Relaxed structures: Ge3S2I2

Sheets with different numbers of (001) layers were taken from layered Ge3S2I2, stacked as in the bulk. Indices refer to the conventional cell of the ordered crystal (C2/m). Each sheet stands free in vacuum, and its atoms and in-plane lattice relaxed.

Ge3S2I2 (C2/m), relaxed in rVV10:
{"group": "C2/m", "cell": {"a": 12.971, "b": 4.03, "c": 7.773, "beta": 98.86}, "sites": [["Ge", "2a", 0, 0, 0], ["Ge", "4i", 0.2476, 0, 0.7966], ["I", "4i", 0.1142, 0, 0.3674], ["S", "4i", 0.1333, 0.5, 0.9231]]}

A sheet of Ge3S2I2 (C2/m), 1 layer, relaxed in r2SCAN+rVV10:
7
Lattice="6.5153 -0.0706 0 -1.1872 3.821 0 0 0 18.6441" pbc="T T F"
I 4.427 3.47 6.543
Ge 3.167 0.984 7.753
S 1.088 2.433 8.811
Ge 0 0 9.322
S 4.24 1.317 9.833
Ge 2.161 2.766 10.891
I 0.901 0.28 12.101

A sheet of Ge3S2I2 (C2/m), 1 layer, relaxed in rVV10:
7
Lattice="6.6683 -0.0595 0 -1.2078 3.8874 0 0 0 18.6441" pbc="T T F"
I 4.535 3.54 6.477
Ge 3.26 1.013 7.73
S 1.115 2.478 8.782
Ge 0 0 9.322
S 4.346 1.35 9.862
Ge 2.2 2.815 10.914
I 0.926 0.288 12.167

A sheet of Ge3S2I2 (C2/m), 2 layers, relaxed in r2SCAN+rVV10:
14
Lattice="6.5507 -0.053 0 -1.1834 3.8089 0 0 0 26.3284" pbc="T T F"
I 4.524 3.494 6.472
Ge 3.284 1.02 7.68
S 1.155 2.447 8.721
Ge 0.121 0.037 9.252
S 4.332 1.346 9.772
Ge 2.286 2.799 10.797
I 1.002 0.311 12.018
I 3.262 3.102 14.311
Ge 1.978 0.614 15.531
S -0.068 2.067 16.556
Ge 4.143 3.376 17.077
S 3.108 0.966 17.608
Ge 0.98 2.393 18.649
I 5.108 3.675 19.857

A sheet of Ge3S2I2 (C2/m), 2 layers, relaxed in rVV10:
14
Lattice="6.7323 -0.0292 0 -1.202 3.8685 0 0 0 26.3284" pbc="T T F"
I 4.593 3.548 6.448
Ge 3.321 1.032 7.711
S 1.128 2.472 8.72
Ge 0.053 0.017 9.267
S 4.401 1.367 9.847
Ge 2.282 2.83 10.865
I 0.986 0.306 12.116
I 3.409 3.18 14.212
Ge 2.113 0.657 15.463
S -0.006 2.119 16.482
Ge 4.342 3.47 17.061
S 3.267 1.015 17.608
Ge 1.074 2.455 18.617
I 5.333 3.778 19.88
